Relaxed structures: Sr2AlTaO6

The amount of In in Sr2AlTaO6 was varied, by putting it in place of one Sr atom in cells of 40 and 20 atoms. In each cell the atoms and the lattice relaxed.

Sr2AlTaO6 (Fm-3m), relaxed in HSEsol:
{"group": "Fm-3m", "cell": {"a": 7.722}, "sites": [["Al", "4a", 0, 0, 0], ["O", "24e", 0, 0, 0.2457], ["Sr", "8c", 0.25, 0.25, 0.25], ["Ta", "4b", 0, 0, 0.5]]}

In substituting for Sr in Sr2AlTaO6 (Fm-3m), 12.5% In, spin-polarized, relaxed in r2SCAN:
{"group": "P-43m", "cell": {"a": 7.782}, "sites": [["Al", "4e", 0.25, 0.25, 0.75], ["In", "1a", 0, 0, 0], ["O", "12i", 0.0049, 0.2508, 0.7492], ["O", "12i", 0.25, 0.25, 0.504], ["Sr", "1b", 0.5, 0.5, 0.5], ["Sr", "3c", 0, 0.5, 0.5], ["Sr", "3d", 0, 0, 0.5], ["Ta", "4e", 0.2493, 0.2493, 0.2493]]}

In substituting for Sr in Sr2AlTaO6 (Fm-3m), 12.5% In, spin-polarized, relaxed in PBEsol:
{"group": "P-43m", "cell": {"a": 7.766}, "sites": [["Al", "4e", 0.2501, 0.2501, 0.7499], ["In", "1a", 0, 0, 0], ["O", "12i", 0.0051, 0.2512, 0.7488], ["O", "12i", 0.2501, 0.2501, 0.504], ["Sr", "1b", 0.5, 0.5, 0.5], ["Sr", "3c", 0, 0.5, 0.5], ["Sr", "3d", 0, 0, 0.5], ["Ta", "4e", 0.2494, 0.2494, 0.2494]]}

In substituting for Sr in Sr2AlTaO6 (Fm-3m), 12.5% In, spin-polarized, relaxed in r2SCAN+rVV10:
{"group": "P-43m", "cell": {"a": 7.762}, "sites": [["Al", "4e", 0.2501, 0.2501, 0.7499], ["In", "1a", 0, 0, 0], ["O", "12i", 0.0051, 0.2508, 0.7492], ["O", "12i", 0.25, 0.25, 0.5042], ["Sr", "1b", 0.5, 0.5, 0.5], ["Sr", "3c", 0, 0.5, 0.5], ["Sr", "3d", 0, 0, 0.5], ["Ta", "4e", 0.2493, 0.2493, 0.2493]]}

In substituting for Sr in Sr2AlTaO6 (Fm-3m), 12.5% In, spin-polarized, relaxed in HSEsol:
{"group": "P-43m", "cell": {"a": 7.717}, "sites": [["Al", "4e", 0.25, 0.25, 0.75], ["In", "1a", 0, 0, 0], ["O", "12i", 0.0049, 0.2507, 0.7493], ["O", "12i", 0.2499, 0.2499, 0.5039], ["Sr", "1b", 0.5, 0.5, 0.5], ["Sr", "3c", 0, 0.5, 0.5], ["Sr", "3d", 0, 0, 0.5], ["Ta", "4e", 0.2493, 0.2493, 0.2493]]}

In substituting for Sr in Sr2AlTaO6 (Fm-3m), 12.5% In, spin-polarized, relaxed in HSE06:
{"group": "P-43m", "cell": {"a": 7.774}, "sites": [["Al", "4e", 0.25, 0.25, 0.75], ["In", "1a", 0, 0, 0], ["O", "12i", 0.0045, 0.2506, 0.7494], ["O", "12i", 0.2499, 0.2499, 0.5036], ["Sr", "1b", 0.5, 0.5, 0.5], ["Sr", "3c", 0, 0.5, 0.5], ["Sr", "3d", 0, 0, 0.5], ["Ta", "4e", 0.2493, 0.2493, 0.2493]]}

In substituting for Sr in Sr2AlTaO6 (Fm-3m), 25% In, spin-polarized, relaxed in r2SCAN:
20
Lattice="-3.8915 -3.8716 -0.0015 -3.8994 3.8795 0.0116 0.0101 -0.0132 -7.7974" pbc="T T T"
Ta -3.862 -0.035 -7.782
Al -0.003 -0.011 -7.779
O -4.034 -1.975 -7.714
O -5.891 0.118 -7.62
O -0.198 -0.163 -5.87
Sr -5.839 -1.924 -5.822
O -3.86 0.172 -5.784
In -5.605 1.788 -5.838
O -5.834 0.066 -4.001
O -3.981 -1.882 -3.942
Al -3.893 0.004 -3.871
Ta -0.032 0.027 -3.882
O -3.88 1.921 -3.764
O -2.004 0.009 -3.728
O -4.048 -0.067 -1.948
O -7.684 0.096 -1.895
Sr -5.827 1.927 -1.933
Sr -1.97 1.943 -1.934
O -1.937 -0.055 -0.128
O -3.826 1.982 -0.077

In substituting for Sr in Sr2AlTaO6 (Fm-3m), 25% In, spin-polarized, relaxed in PBEsol:
20
Lattice="-3.8851 -3.8673 -0.0003 -3.8844 3.8666 0.0097 0.0094 -0.0101 -7.7734" pbc="T T T"
Ta -3.851 -0.027 -7.752
Al -0.008 -0.009 -7.756
O -4.042 -1.971 -7.67
O -5.875 0.134 -7.556
O -0.229 -0.176 -5.852
Sr -5.836 -1.91 -5.805
O -3.791 0.167 -5.768
In -5.664 1.796 -5.815
O -4.005 -1.883 -3.952
O -5.814 0.105 -4.038
Al -3.883 0.003 -3.861
Ta -0.036 0.019 -3.868
O -1.995 -0.031 -3.678
O -3.818 1.914 -3.727
O -4.079 -0.088 -1.943
O -7.623 0.11 -1.891
Sr -5.802 1.907 -1.926
Sr -1.95 1.924 -1.923
O -1.927 -0.075 -0.171
O -3.784 1.974 -0.106

In substituting for Sr in Sr2AlTaO6 (Fm-3m), 25% In, spin-polarized, relaxed in r2SCAN+rVV10:
20
Lattice="-3.8819 -3.8623 -0.0016 -3.8872 3.8676 0.0118 0.0103 -0.0135 -7.7752" pbc="T T T"
Ta -3.852 -0.035 -7.758
Al -0.003 -0.011 -7.758
O -4.027 -1.973 -7.684
O -5.875 0.121 -7.596
O -0.198 -0.171 -5.855
Sr -5.826 -1.92 -5.805
O -3.845 0.174 -5.766
In -5.609 1.791 -5.82
O -5.814 0.063 -3.992
O -3.967 -1.878 -3.94
Al -3.882 0.004 -3.86
Ta -0.031 0.024 -3.871
O -1.998 0.007 -3.718
O -3.866 1.913 -3.745
O -4.037 -0.076 -1.944
O -7.661 0.1 -1.888
Sr -5.811 1.92 -1.927
Sr -1.961 1.935 -1.927
O -1.929 -0.062 -0.128
O -3.807 1.976 -0.086
